Relaxed point defects in NaBi3O4Br2 (Cmcm)

Each is one defect in a periodic cell, named by the atoms that it adds and removes. Nearby atoms may have rearranged, and its site needn't be the most stable one. Unless it was free, the lattice is the bulk crystal's, which may come from another functional.

Br in place of one Bi atom (Bi17Br13Na6O24, charge -3, atomic moments summing to 0.8 μB), loosely relaxed in r2SCAN:
60
Lattice="-8.371 -6.3583 0 8.371 -6.3583 0 0 0 11.109" pbc="T T T"
Bi -0.005 -10.602 0.008
Bi -2.843 -8.402 0.007
Bi 2.833 -8.396 0.005
Bi -2.686 -4.2 0.076
Bi 2.67 -4.192 0.092
O -1.486 -2.912 1.198
O 1.505 -2.868 1.2
O -1.43 -9.514 1.343
O 1.429 -9.521 1.342
O 4.084 -9.605 1.37
O 4.29 -3.261 1.373
Br 0.013 -5.555 2.622
Br -0.001 -12.649 2.77
Na -5.595 -8.386 2.813
Na 0 -8.358 2.808
Na 5.601 -8.398 2.799
Br -3.304 -6.56 2.79
Br 3.304 -6.563 2.792
Bi -5.619 -4.32 2.777
Bi 5.622 -4.322 2.784
O -1.43 -9.54 4.232
O 1.432 -9.542 4.232
O -4.288 -3.28 4.213
O 4.288 -3.282 4.216
O -1.474 -3.044 4.316
O 1.477 -3.043 4.321
Bi -2.701 -4.261 5.493
Bi 2.699 -4.264 5.498
Bi -0.002 -2.07 5.497
Bi -0.004 -10.636 5.562
Bi -2.837 -8.426 5.575
Bi 2.831 -8.425 5.573
Br -0.003 -6.359 5.731
Br -5.62 -6.226 5.706
Br 5.614 -6.219 5.712
O -1.359 -9.472 6.915
O 1.347 -9.472 6.914
O -4.092 -3.124 6.889
O 4.08 -3.119 6.891
O -1.42 -3.178 6.954
O 1.408 -3.187 6.96
Br -0.006 -12.54 8.321
Bi -0.008 -8.366 8.325
Bi 5.656 -8.404 8.319
Br -2.787 -6.397 8.333
Br 2.773 -6.393 8.339
Na -0.01 -4.404 8.317
Bi 2.695 -2.052 8.326
Na -5.544 -4.335 8.359
Na 5.526 -4.338 8.356
O -1.416 -3.164 9.679
O 1.385 -3.169 9.689
O -1.364 -9.442 9.766
O 1.343 -9.433 9.77
O 4.285 -9.444 9.803
O 4.061 -3.09 9.809
Br -0.008 -6.322 10.865
Br -5.602 -6.155 10.927
Br 5.588 -6.166 10.935
Bi -0.005 -1.978 11.107

Na in place of one O atom (Bi18Br12Na7O23, charge +1), loosely relaxed in r2SCAN:
60
Lattice="-8.371 -6.3583 0 8.371 -6.3583 0 0 0 11.109" pbc="T T T"
Bi -2.795 -4.193 0.031
Bi -0.019 -10.536 0.112
Bi 2.78 -8.226 0.12
Br -5.59 -6.317 0.101
O 4.229 -3.231 1.243
O -1.496 -9.459 1.303
O 1.317 -3.203 1.256
O -1.355 -3.121 1.3
O 4.102 -9.506 1.387
O 1.405 -9.404 1.504
Na -5.582 -8.418 2.665
Na -0.179 -8.085 2.685
Br -2.747 -6.281 2.669
Br 8.281 -6.3 2.699
Bi -0.01 -4.296 2.683
Bi 5.576 -4.321 2.69
Na 5.581 -8.26 2.802
Br 2.779 -6.368 2.792
Bi -5.582 -4.249 2.766
O -1.434 -9.551 4.09
O 1.333 -3.272 4.142
O 4.259 -3.277 4.13
O -1.327 -3.197 4.131
O 4.125 -9.574 4.231
Br -5.578 -6.749 4.985
Bi 0.031 -10.592 5.398
Bi -2.71 -4.286 5.449
Bi -2.789 -8.454 5.497
Br -0.013 -6.408 5.486
Br 5.573 -6.383 5.519
Bi 2.8 -4.356 5.452
Bi 0.027 -2.073 5.511
Bi 2.701 -8.505 5.609
O -1.295 -9.483 6.788
O 1.45 -3.196 6.828
O 4.144 -3.192 6.815
O -1.456 -3.135 6.828
Na -5.527 -5.116 6.928
O -4.171 -3.264 6.924
O 1.409 -9.664 7.119
Br -3.034 -6.239 8.237
Na 5.62 -4.416 8.234
Bi 2.787 -2.121 8.242
Bi 0.006 -8.429 8.32
Bi 5.532 -8.395 8.273
Br 2.741 -6.362 8.317
Br -8.114 -6.286 8.27
Na -0.018 -4.378 8.289
Na -5.661 -4.33 9.108
O -1.357 -9.518 9.703
O 4.111 -3.189 9.667
O -1.463 -3.101 9.689
O 1.445 -3.139 9.693
O 4.242 -9.299 9.862
O 1.287 -9.279 9.966
Bi -2.844 -8.418 10.974
Br -0.085 -6.284 11.012
Br 5.635 -6.288 10.994
Bi -0.004 -2.025 10.997
Bi 2.763 -4.31 11.053

Na in place of one O atom (Bi18Br12Na7O23, charge +3), loosely relaxed in r2SCAN:
60
Lattice="-8.371 -6.3583 0 8.371 -6.3583 0 0 0 11.109" pbc="T T T"
Bi 0.067 -1.96 0.005
Bi 0.008 -10.598 0.141
Bi -2.81 -8.346 0.061
Bi 2.806 -4.216 0.07
O -4.116 -3.258 1.276
O -1.301 -3.132 1.327
O -4.093 -9.532 1.401
O 1.38 -3.129 1.385
O 1.545 -9.544 1.476
O -1.363 -9.449 1.562
Na -0.061 -7.369 2.094
Bi -5.286 -4.519 2.525
Br 2.824 -6.354 2.691
Br -2.832 -6.269 2.746
Na 5.552 -8.311 2.787
Bi 5.537 -4.348 2.817
Bi -0.003 -4.223 2.771
Br 0.107 -12.538 2.881
Na -5.567 -8.331 2.893
Na 0.235 -9.553 3.286
O 3.859 -9.676 4.218
O -1.396 -3.217 4.219
O 1.294 -3.226 4.245
O 4.24 -3.261 4.26
O -1.477 -9.927 4.515
Br 0.008 -6.804 5.109
Br 5.511 -6.498 5.513
Bi -2.817 -4.332 5.548
Br -5.539 -6.417 5.555
Bi 2.761 -4.335 5.555
Bi -0.013 -2.107 5.621
Bi -2.776 -8.579 5.709
Bi 2.869 -8.384 5.729
Bi -0.234 -11.051 5.99
O 1.306 -9.618 6.67
O -1.45 -3.221 6.918
O 1.455 -3.161 6.919
O -4.105 -3.119 6.914
O 4.119 -3.275 6.975
O -1.401 -9.727 7.188
Br 2.778 -6.498 8.227
Bi -5.548 -8.393 8.327
Bi 5.659 -8.365 8.328
Br -2.652 -6.397 8.256
Na -5.537 -4.415 8.333
Bi -0.016 -8.448 8.4
Na 0.049 -4.337 8.393
Br 0.025 -12.666 8.474
Na 5.495 -4.444 8.6
O -4.041 -3.125 9.725
O 1.376 -9.514 9.796
O -4.217 -9.392 9.836
O 1.489 -3.055 9.793
O -1.355 -3.031 9.756
O -1.301 -9.411 9.935
Br 0.098 -6.186 10.788
Bi 2.895 -8.419 11.039
Bi -2.628 -4.272 11.035
Br 5.597 -6.292 11.104
Br -5.514 -6.239 11.072

Na in place of one O atom (Bi18Br12Na7O23, charge -1), loosely relaxed in r2SCAN:
60
Lattice="-8.371 -6.3583 0 8.371 -6.3583 0 0 0 11.109" pbc="T T T"
Bi 2.729 -8.212 0.094
Br -5.555 -6.372 0.059
Bi -2.918 -4.101 0.247
O -1.534 -9.56 1.231
O 4.187 -3.197 1.23
O 1.244 -9.335 1.342
O 1.28 -3.177 1.257
O -1.376 -3.053 1.407
O 4.104 -9.26 1.45
Na -0.317 -8.121 2.582
Bi 5.514 -4.351 2.611
Na -5.586 -8.356 2.66
Br 8.17 -6.473 2.701
Br -2.709 -6.384 2.724
Br 2.743 -6.143 2.672
Bi -0.037 -4.274 2.723
Na 5.536 -8.374 3.011
Bi 2.378 -10.235 3.102
O -1.454 -9.641 4.024
O 4.251 -3.289 4.11
O 1.335 -3.247 4.137
O -1.334 -3.261 4.234
O -4.276 -3.412 4.79
Br -5.545 -6.863 5.123
Bi -0.064 -10.841 5.247
Bi 2.617 -8.166 5.267
Br 0.054 -6.453 5.369
Br 5.468 -6.471 5.42
Bi -2.742 -8.503 5.479
Bi 2.807 -4.325 5.458
Bi 0.024 -2.06 5.515
Bi -2.608 -4.416 5.722
Na -5.513 -4.681 6.465
O 1.405 -9.466 6.654
O -1.277 -9.561 6.751
O 1.481 -3.165 6.834
O 4.177 -3.209 6.806
O -1.32 -3.108 6.904
O -3.825 -3.767 7.464
Bi 0.076 -8.468 8.154
Bi -5.545 -8.425 8.219
Br -2.742 -6.632 8.243
Br -8.028 -6.192 8.249
Br 2.688 -6.196 8.328
Na 5.632 -4.389 8.252
Na 0.041 -4.342 8.39
Bi -2.836 -2.158 8.365
Na -5.432 -4.482 9.029
O -1.311 -9.482 9.662
O 4.127 -3.159 9.653
O 1.444 -3.031 9.697
O 1.372 -9.409 9.768
O -1.488 -3.126 9.807
O 4.201 -9.267 9.968
Br 5.595 -6.204 10.899
Bi -2.817 -8.398 10.952
Br -0.106 -6.251 11.009
Bi 2.738 -4.264 11.025
Bi 0.001 -10.566 11.081
Bi -0.031 -1.982 11.052

Na in place of one O atom (Bi18Br12Na7O23, charge -3), loosely relaxed in r2SCAN:
60
Lattice="-8.371 -6.3583 0 8.371 -6.3583 0 0 0 11.109" pbc="T T T"
Bi 0.062 -10.541 0.083
Bi 2.778 -8.208 0.141
Bi -2.932 -4.149 0.205
O -4.139 -9.48 1.188
O -1.497 -9.503 1.223
O 1.303 -3.141 1.235
O 4.116 -9.319 1.446
O 1.243 -9.248 1.444
O -1.393 -3.103 1.365
Br 2.793 -5.954 2.489
Na -0.347 -8.057 2.628
Bi 5.554 -4.285 2.613
Na -5.579 -8.278 2.659
Br -2.789 -6.384 2.681
Bi 0.002 -4.261 2.668
Br -0.15 -0.143 2.66
Na 5.516 -8.403 3.028
Bi 2.353 -10.019 3.317
O -1.453 -9.613 4.013
O -4.122 -9.58 4.052
O 1.36 -3.214 4.089
O -1.29 -3.28 4.171
O -4.12 -3.178 4.762
Bi 2.608 -7.78 5.333
Br -0.01 -6.425 5.335
Bi -0.043 -10.909 5.43
Bi -2.726 -8.456 5.43
Br -5.57 -6.639 5.35
Bi 2.828 -4.318 5.392
Br 5.554 -6.414 5.451
Bi 0.009 -2.077 5.498
Bi -2.648 -4.439 5.631
Na 2.842 -10.475 6.316
O -1.318 -9.535 6.673
O -4.186 -9.53 6.764
O -1.335 -3.181 6.832
O 1.474 -3.183 6.803
O 1.025 -10.497 7.417
O -3.761 -3.965 7.495
Bi 0.222 -8.704 8.13
Bi -5.557 -8.421 8.166
Br -2.62 -6.721 8.21
Na 5.641 -4.385 8.206
Br 2.736 -6.057 8.345
Bi -2.866 -2.247 8.302
Br -0.096 -0.391 8.311
Na 0.041 -4.353 8.355
Na -5.535 -4.543 8.918
O -4.202 -9.475 9.598
O -1.243 -9.557 9.663
O 1.449 -3.029 9.673
O -1.517 -3.182 9.771
O 1.443 -9.395 9.931
O 4.177 -9.312 9.943
Bi -2.76 -8.385 10.872
Br 5.593 -6.216 10.912
Br -0.072 -6.231 10.995
Bi 2.779 -4.229 11.013
Bi -0.06 -1.99 10.99
Br -5.588 -6.391 11.067

Na in place of one O atom (Bi18Br12Na7O23, charge +2, atomic moments summing to 0.6 μB), loosely relaxed in r2SCAN:
60
Lattice="-8.371 -6.3583 0 8.371 -6.3583 0 0 0 11.109" pbc="T T T"
Bi -2.808 -8.37 0.037
Br -5.539 -6.259 0.011
Bi 0.015 -10.601 0.122
Bi 2.793 -4.225 0.052
O -4.152 -3.225 1.313
O -1.299 -3.144 1.332
O -4.102 -9.55 1.38
O 1.514 -9.513 1.444
O 1.38 -3.118 1.368
O -1.381 -9.467 1.54
Na -0.093 -7.365 2.133
Br 2.806 -6.373 2.713
Bi -5.327 -4.418 2.668
Br 0.036 -12.639 2.833
Na 5.614 -8.307 2.801
Br -2.812 -6.291 2.75
Bi 5.53 -4.353 2.815
Bi 0.03 -4.218 2.771
Na -5.551 -8.313 2.86
Na 0.214 -9.597 3.219
O -4.196 -3.312 4.2
O 4.237 -3.26 4.247
O -1.315 -3.219 4.224
O 1.346 -3.219 4.234
O -1.491 -9.883 4.468
Br 0.006 -6.702 5.233
Br 5.542 -6.471 5.533
Br -5.527 -6.41 5.531
Bi 2.783 -8.577 5.605
Bi -2.738 -4.36 5.555
Bi 2.774 -4.352 5.551
Bi 0.02 -2.086 5.608
Bi -2.772 -8.557 5.689
Bi -0.151 -10.973 5.929
O 1.312 -9.633 6.934
O -4.115 -3.193 6.893
O -1.436 -3.174 6.914
O 1.462 -3.17 6.913
O 4.123 -3.256 6.958
O -1.387 -9.677 7.124
Br 2.752 -6.492 8.238
Bi -5.554 -8.398 8.321
Bi 5.594 -8.382 8.302
Br -2.735 -6.386 8.311
Br 0.012 -12.667 8.424
Bi 0.008 -8.442 8.394
Na -5.533 -4.421 8.401
Na 0.024 -4.325 8.384
Na 5.523 -4.434 8.539
O -4.081 -3.12 9.75
O 1.362 -9.496 9.828
O -4.23 -9.419 9.813
O 1.474 -3.065 9.779
O -1.403 -3.038 9.754
O -1.319 -9.453 9.91
Br 0.071 -6.172 10.822
Bi 2.865 -8.401 11.073
Br 5.588 -6.285 11.078
Bi -2.679 -4.259 11.068
Bi 0.038 -1.97 11.097

Na in place of one O atom (Bi18Br12Na7O23, charge -2, atomic moments summing to 0.7 μB), loosely relaxed in r2SCAN:
60
Lattice="-8.371 -6.3583 0 8.371 -6.3583 0 0 0 11.109" pbc="T T T"
Bi 0.051 -10.554 0.051
Bi 2.755 -8.192 0.119
Bi -2.885 -4.165 0.196
O -4.136 -9.473 1.21
O -1.483 -9.519 1.213
O 1.298 -3.131 1.246
O 1.301 -9.325 1.42
O -1.405 -3.088 1.375
O 4.073 -9.368 1.518
Br 2.787 -5.899 2.499
Na -0.293 -8.103 2.621
Bi 5.554 -4.282 2.635
Na -5.583 -8.292 2.68
Br -2.796 -6.374 2.676
Br 8.265 -6.432 2.664
Bi 0.009 -4.25 2.7
Bi 2.621 -10.228 3.033
Na 5.584 -8.364 3.017
O -1.477 -9.567 4.024
O 1.367 -3.214 4.123
O 4.228 -3.237 4.092
O -1.278 -3.268 4.205
O -4.098 -3.336 4.628
Bi 2.543 -8.066 5.023
Br -5.588 -6.676 5.289
Br 0.008 -6.444 5.31
Bi -2.773 -8.44 5.438
Br 5.502 -6.435 5.422
Bi 2.812 -4.325 5.428
Bi -0.069 -10.785 5.474
Bi 0.021 -2.052 5.519
Bi -2.599 -4.442 5.667
Na -5.529 -4.238 6.301
O -1.377 -9.522 6.715
O 1.468 -3.178 6.818
O 4.147 -3.168 6.781
O -1.334 -3.134 6.865
O 1.033 -10.382 7.446
O -3.796 -3.832 7.45
Bi 0.144 -8.641 8.189
Bi -5.571 -8.4 8.191
Na 5.599 -4.394 8.232
Br -2.661 -6.657 8.259
Br 2.739 -6.179 8.321
Bi -2.837 -2.186 8.33
Br -0.105 -0.35 8.337
Na 0.044 -4.357 8.359
Na -5.531 -4.467 8.927
O -4.214 -9.461 9.617
O -1.266 -9.541 9.653
O 1.444 -3.029 9.68
O -1.504 -3.193 9.779
O 1.413 -9.336 9.928
O 4.208 -9.296 10.007
Bi -2.772 -8.377 10.901
Br -0.063 -6.247 11.022
Br 5.584 -6.217 10.951
Bi 2.776 -4.213 11.025
Bi -0.051 -1.984 11
Br -5.582 -6.357 11.081

Na in place of one O atom (Bi18Br12Na7O23, charge -4, atomic moments summing to 0.7 μB), loosely relaxed in r2SCAN:
60
Lattice="-8.371 -6.3583 0 8.371 -6.3583 0 0 0 11.109" pbc="T T T"
Bi 0.059 -10.479 0.032
Bi 2.767 -8.201 0.116
Bi -2.946 -4.132 0.186
O -4.144 -9.505 1.211
O -1.507 -9.504 1.259
O -1.4 -3.104 1.348
O 1.301 -3.126 1.253
O 4.119 -9.311 1.416
O 1.202 -9.167 1.376
Br 2.786 -6.023 2.542
Na -0.368 -8.025 2.595
Bi 5.576 -4.298 2.628
Br -0.142 -0.163 2.648
Na -5.569 -8.304 2.683
Br -2.833 -6.406 2.655
Bi -0.013 -4.252 2.675
Na 5.465 -8.414 3.036
Bi 2.319 -9.82 3.416
O -1.416 -9.613 4.001
O -4.103 -9.591 4.059
O 1.354 -3.232 4.103
O -1.309 -3.256 4.153
O -4.126 -3.278 4.708
Br -5.561 -6.709 5.342
Br -0.152 -6.301 5.254
Bi 0.004 -10.946 5.431
Bi -2.694 -8.479 5.426
Br 5.548 -6.321 5.442
Bi 2.841 -4.332 5.406
Bi 0.007 -2.086 5.502
Bi 2.507 -7.734 5.62
Bi -2.643 -4.502 5.594
Na -5.489 -4.185 6.288
O -1.253 -9.538 6.645
O -4.164 -9.54 6.788
O -1.343 -3.205 6.806
O 1.475 -3.2 6.821
O 1.059 -10.563 7.399
O -3.743 -4.017 7.494
Bi 0.393 -8.645 7.978
Bi -5.546 -8.436 8.18
Br -2.626 -6.752 8.218
Na 5.705 -4.342 8.213
Bi -2.884 -2.267 8.263
Br -0.11 -0.402 8.331
Br 2.742 -6.007 8.435
Na 0.025 -4.348 8.353
Na -5.515 -4.558 8.909
O -4.224 -9.5 9.619
O -1.291 -9.543 9.713
O 1.445 -3.049 9.689
O -1.521 -3.176 9.753
O 1.485 -9.378 9.864
O 4.178 -9.31 9.912
Bi -2.749 -8.407 10.876
Br 5.613 -6.23 10.929
Br -5.598 -6.39 11.048
Br -0.093 -6.199 11.003
Bi 2.773 -4.227 11.049
Bi -0.065 -1.995 10.987

Na in place of one Br atom (Bi18Br11Na7O24, charge +2), loosely relaxed in r2SCAN:
60
Lattice="-8.371 -6.3583 0 8.371 -6.3583 0 0 0 11.109" pbc="T T T"
Bi 0.002 -10.601 0.072
Na 0.005 -7.498 0.841
O -4.219 -3.223 1.285
O -1.326 -3.19 1.261
O 1.33 -3.189 1.26
O 4.225 -3.226 1.282
O -1.408 -9.42 1.397
O 1.414 -9.421 1.402
Br -2.385 -6.435 2.588
Br 2.397 -6.434 2.596
Na -5.582 -8.296 2.712
Na 5.587 -8.293 2.715
Br 0.001 -12.671 2.758
Bi -5.616 -4.278 2.767
Bi 5.62 -4.279 2.765
Bi 0.002 -4.206 2.772
Na 0.001 -8.427 3.223
O -4.119 -9.538 4.148
O 4.122 -9.536 4.151
O -1.34 -3.115 4.154
O 1.343 -3.117 4.154
O -1.463 -9.697 4.309
O 1.465 -9.694 4.311
Br -5.476 -6.374 5.463
Br 5.48 -6.375 5.467
Bi -2.775 -4.247 5.463
Bi 2.776 -4.247 5.462
Bi 0.002 -1.964 5.519
Bi 0.001 -10.766 5.627
Bi -2.786 -8.454 5.597
Bi 2.786 -8.453 5.6
Br 0.002 -6.353 5.56
O -1.45 -3.074 6.819
O 1.451 -3.073 6.82
O -4.117 -3.158 6.871
O 4.118 -3.16 6.869
O -1.34 -9.542 6.951
O 1.341 -9.544 6.955
Na 0 -4.304 8.171
Br 0.002 -12.67 8.339
Bi -5.609 -8.374 8.262
Bi -0.001 -8.397 8.274
Bi 5.61 -8.375 8.264
Br -2.652 -6.305 8.359
Br 2.655 -6.305 8.361
Na -5.578 -4.388 8.358
Na 5.58 -4.388 8.355
O -4.106 -3.139 9.707
O -1.434 -3.117 9.688
O 1.436 -3.12 9.687
O 4.106 -3.138 9.706
O -1.312 -9.389 9.844
O 1.311 -9.377 9.851
Bi -2.919 -8.395 11.034
Bi 2.925 -8.392 11.037
Bi 0.002 -2.015 11.014
Br -5.549 -6.315 11.094
Br 5.553 -6.316 11.092
Bi -2.773 -4.267 11.071
Bi 2.776 -4.269 11.07

Na in place of one Br atom (Bi18Br11Na7O24, charge +4, atomic moments summing to 1.7 μB), loosely relaxed in r2SCAN:
60
Lattice="-8.371 -6.3583 0 8.371 -6.3583 0 0 0 11.109" pbc="T T T"
Bi -2.842 -4.341 0.041
Bi 2.836 -4.346 0.044
Br -6.179 -6.51 0.638
Br 6.161 -6.509 0.624
O -4.121 -9.545 1.318
O 4.117 -9.538 1.31
O -1.456 -9.426 1.323
O 1.452 -9.427 1.317
O -1.326 -3.307 1.332
O 1.321 -3.306 1.339
Bi -2.79 -10.528 2.776
Bi 2.785 -10.528 2.769
Na -5.519 -8.448 2.773
Na 5.515 -8.448 2.771
Na -0.002 -8.19 2.769
Br -2.892 -6.31 2.774
Br 2.887 -6.311 2.769
Bi -0.003 -4.458 2.772
Na -0.002 -0.483 2.772
O -4.122 -9.539 4.233
O 4.116 -9.544 4.225
O -1.456 -9.427 4.226
O 1.451 -9.425 4.219
O -1.326 -3.306 4.205
O 1.321 -3.308 4.212
Br -6.163 -6.511 4.922
Br 6.177 -6.509 4.909
Bi -2.842 -4.345 5.499
Bi 2.836 -4.34 5.503
Bi 0.001 -10.456 5.575
Bi -2.816 -8.317 5.585
Bi 2.815 -8.319 5.582
Br 0.002 -6.321 5.559
Bi -0.008 -2.279 5.692
O -4.25 -9.471 6.87
O 4.248 -9.467 6.87
O -1.355 -9.34 6.917
O 1.351 -9.339 6.915
O -1.48 -3.299 6.929
O 1.476 -3.295 6.924
Na 2.767 -10.611 8.321
Bi -5.58 -8.463 8.327
Bi 5.575 -8.464 8.326
Bi -0.002 -8.226 8.326
Br -3.054 -6.309 8.332
Br 3.051 -6.309 8.318
Na -0.002 -4.572 8.327
Na 5.597 -4.251 8.329
Br -0.005 -0.011 8.33
O -1.356 -9.34 9.737
O 1.35 -9.342 9.735
O -1.481 -3.295 9.73
O 1.475 -3.298 9.725
O -4.253 -9.467 9.783
O 4.244 -9.473 9.782
Bi 0.003 -2.278 10.962
Bi -0.005 -10.457 11.078
Bi -2.82 -8.318 11.07
Bi 2.811 -8.316 11.067
Br -0.008 -6.321 11.094

Na in place of one Br atom (Bi18Br11Na7O24, charge -2), loosely relaxed in r2SCAN:
60
Lattice="-8.371 -6.3583 0 8.371 -6.3583 0 0 0 11.109" pbc="T T T"
Br -5.697 -6.364 0.009
Br 5.683 -6.362 0.016
Bi -0.002 -10.581 0.138
O -1.516 -3.183 1.178
O 1.518 -3.155 1.202
O 1.402 -9.389 1.347
O -4.336 -3.304 1.256
O 4.338 -3.296 1.274
O -1.392 -9.391 1.356
Bi -2.569 -10.636 2.778
Bi 2.569 -10.636 2.767
Na -5.38 -8.52 2.792
Na 5.38 -8.523 2.757
Na 0 -8.053 2.772
Br -2.968 -6.389 2.776
Br 2.962 -6.391 2.766
Bi -0.001 -3.859 2.772
Na 0.001 -0.364 2.761
O -1.403 -9.386 4.198
O 1.389 -9.392 4.187
O 4.029 -9.655 4.27
O 4.335 -3.306 4.291
O -1.524 -3.163 4.343
O 1.516 -3.185 4.366
Bi -0.003 -10.581 5.406
Br -5.694 -6.362 5.53
Br 5.694 -6.364 5.539
Bi -2.818 -8.386 5.611
Bi 2.809 -8.38 5.594
Br 0 -6.333 5.632
Bi 2.841 -4.356 5.588
Bi -2.844 -4.35 5.568
Bi -0.001 -2.131 5.64
O -1.374 -9.483 6.895
O 1.368 -9.475 6.885
O 4.248 -9.487 6.923
O 4.115 -3.134 6.942
O -1.447 -3.253 6.958
O 1.44 -3.241 6.972
Br -0.001 -12.656 8.327
Bi -0.006 -8.416 8.326
Br -2.869 -6.407 8.325
Br 2.866 -6.406 8.333
Na -0.001 -4.501 8.32
Na -5.607 -4.354 8.314
Na 5.59 -4.365 8.336
Bi -2.738 -2.081 8.315
Bi 2.732 -2.081 8.336
O 1.439 -3.254 9.693
O -1.444 -3.243 9.678
O -4.12 -3.136 9.711
O 4.116 -3.13 9.73
O -1.378 -9.48 9.766
O 1.366 -9.479 9.759
Bi 2.815 -8.386 11.043
Br -0.004 -6.334 11.023
Bi -0.004 -2.133 11.005
Bi -2.815 -8.383 11.057
Bi -2.844 -4.356 11.067
Bi 2.838 -4.346 11.088

Na in place of one Br atom (Bi18Br11Na7O24, charge +1, atomic moments summing to 0.4 μB), loosely relaxed in r2SCAN:
60
Lattice="-8.371 -6.3583 0 8.371 -6.3583 0 0 0 11.109" pbc="T T T"
Bi 0.002 -10.567 0.087
Na 0.002 -7.315 0.746
O -4.223 -3.216 1.29
O -1.337 -3.154 1.285
O 4.232 -3.215 1.288
O 1.342 -3.147 1.287
O -1.408 -9.372 1.386
O 1.414 -9.376 1.39
Br 0.004 -12.682 2.747
Na -5.575 -8.3 2.749
Na 5.579 -8.301 2.749
Br -2.667 -6.398 2.7
Br 2.676 -6.402 2.707
Bi 0.003 -4.254 2.703
Bi -2.761 -10.615 2.753
Bi -5.604 -4.255 2.755
Na 0.003 -8.373 3.192
O -1.336 -3.197 4.149
O -4.124 -9.557 4.161
O 4.128 -9.555 4.163
O 1.344 -3.199 4.151
O -1.459 -9.656 4.292
O 1.464 -9.656 4.296
Br -5.546 -6.378 5.477
Br 0.001 -6.368 5.531
Br 5.548 -6.375 5.479
Bi -2.784 -4.295 5.465
Bi 2.789 -4.295 5.466
Bi 0.002 -2.041 5.517
Bi 0 -10.726 5.615
Bi -2.793 -8.439 5.597
Bi 2.796 -8.441 5.6
O -1.449 -3.132 6.83
O 1.449 -3.131 6.832
O -1.339 -9.508 6.946
O -4.123 -3.173 6.867
O 4.126 -3.168 6.866
O 1.338 -9.512 6.951
Na -0.001 -4.339 8.239
Br 0 -12.678 8.338
Bi -5.603 -8.396 8.256
Bi 0 -8.373 8.311
Bi 5.603 -8.398 8.257
Br -2.77 -6.325 8.297
Br 2.771 -6.335 8.305
Na -5.578 -4.39 8.354
Na 5.579 -4.388 8.35
O -4.098 -3.14 9.707
O -1.43 -3.111 9.701
O 1.43 -3.113 9.702
O 4.095 -3.14 9.706
O -1.331 -9.427 9.814
O 1.329 -9.417 9.82
Bi -2.906 -8.386 11.026
Bi 2.911 -8.384 11.031
Bi 0.001 -2.006 11.013
Br -5.575 -6.309 11.07
Br 5.579 -6.313 11.08
Bi -2.735 -4.285 11.081
Bi 2.736 -4.283 11.082

Na in place of one Br atom (Bi18Br11Na7O24, charge +5, atomic moments summing to 2.5 μB), loosely relaxed in r2SCAN:
60
Lattice="-8.371 -6.3583 0 8.371 -6.3583 0 0 0 11.109" pbc="T T T"
Bi -2.823 -4.355 0.038
Bi 2.817 -4.344 0.032
Br -6.129 -6.45 0.706
Br 6.146 -6.446 0.724
O 4.108 -9.554 1.321
O -4.111 -9.549 1.307
O 1.453 -9.453 1.329
O -1.455 -9.442 1.324
O -1.331 -3.304 1.331
O 1.324 -3.299 1.329
Bi -2.792 -10.492 2.763
Bi 2.788 -10.493 2.78
Na -5.522 -8.453 2.768
Na 5.519 -8.454 2.778
Na -0.002 -8.185 2.767
Br -2.906 -6.275 2.782
Br 2.901 -6.275 2.765
Bi -0.003 -4.448 2.772
Na 0 -0.478 2.773
O -4.112 -9.556 4.222
O -1.457 -9.45 4.212
O 4.106 -9.55 4.236
O 1.45 -9.44 4.217
O -1.33 -3.3 4.216
O 1.326 -3.304 4.213
Br -6.148 -6.447 4.824
Br 6.122 -6.449 4.834
Bi 2.818 -4.355 5.507
Bi -2.823 -4.347 5.513
Bi -0.004 -10.491 5.59
Bi -2.814 -8.328 5.599
Bi 2.805 -8.324 5.613
Br 0.001 -6.343 5.553
Bi -0.002 -2.266 5.689
O -4.256 -9.471 6.857
O 4.251 -9.465 6.869
O -1.355 -9.353 6.908
O 1.349 -9.359 6.917
O -1.473 -3.287 6.929
O 1.472 -3.296 6.924
Br -0.002 -12.7 8.33
Bi -5.586 -8.469 8.321
Bi 5.581 -8.47 8.332
Bi -0.003 -8.234 8.326
Br -3.034 -6.342 8.316
Br 3.029 -6.342 8.343
Na -0.002 -4.575 8.328
Na -5.599 -4.268 8.328
Na 5.592 -4.269 8.316
O -1.356 -9.362 9.733
O 1.35 -9.355 9.741
O -1.477 -3.297 9.73
O 1.469 -3.286 9.725
O -4.255 -9.466 9.781
O 4.249 -9.474 9.794
Bi -2.809 -8.325 11.038
Bi -0.004 -2.267 10.964
Bi -0.002 -10.492 11.06
Bi 2.808 -8.33 11.052
Br -0.004 -6.342 11.104

Na in place of one Br atom (Bi18Br11Na7O24, charge +3, atomic moments summing to 0.8 μB), loosely relaxed in r2SCAN:
60
Lattice="-8.371 -6.3583 0 8.371 -6.3583 0 0 0 11.109" pbc="T T T"
Bi -2.847 -4.344 0.031
Bi 2.842 -4.335 0.044
Br -6.087 -6.512 0.593
Br 6.083 -6.509 0.584
O 4.118 -9.555 1.307
O -4.125 -9.541 1.321
O -1.448 -9.423 1.322
O 1.449 -9.421 1.322
O -1.329 -3.33 1.333
O 1.322 -3.314 1.344
Bi -2.784 -10.526 2.773
Bi 2.779 -10.528 2.772
Na -5.511 -8.465 2.782
Na 5.508 -8.474 2.76
Na -0.001 -8.2 2.773
Br -2.849 -6.314 2.769
Br 2.844 -6.312 2.772
Bi -0.002 -4.448 2.774
Na -0.001 -0.461 2.773
O -4.122 -9.551 4.235
O 4.12 -9.542 4.222
O -1.453 -9.421 4.223
O 1.444 -9.425 4.223
O -1.327 -3.315 4.201
O 1.326 -3.326 4.21
Br 6.081 -6.51 4.949
Br -6.082 -6.506 4.967
Bi -2.847 -4.337 5.501
Bi 2.841 -4.34 5.512
Bi -0.005 -10.451 5.581
Bi -2.821 -8.316 5.576
Bi 2.812 -8.315 5.568
Br -0.006 -6.313 5.577
Bi 0 -2.278 5.685
O -4.243 -9.469 6.879
O 4.236 -9.468 6.869
O -1.357 -9.328 6.917
O 1.344 -9.328 6.914
O -1.478 -3.301 6.925
O 1.475 -3.297 6.931
Br -0.002 -12.7 8.33
Na -2.762 -10.601 8.326
Na 2.75 -10.597 8.313
Bi 5.575 -8.478 8.322
Bi -0.004 -8.224 8.327
Br -3.079 -6.313 8.326
Br 3.072 -6.311 8.328
Na -0.001 -4.562 8.326
Bi 2.791 -2.12 8.332
O -1.352 -9.335 9.736
O 1.351 -9.33 9.734
O -1.48 -3.298 9.722
O 1.471 -3.301 9.73
O -4.241 -9.472 9.782
O 4.236 -9.475 9.77
Bi -0.005 -2.281 10.97
Bi 0 -10.452 11.073
Bi -2.816 -8.319 11.082
Bi 2.817 -8.32 11.076
Br 0.001 -6.316 11.077
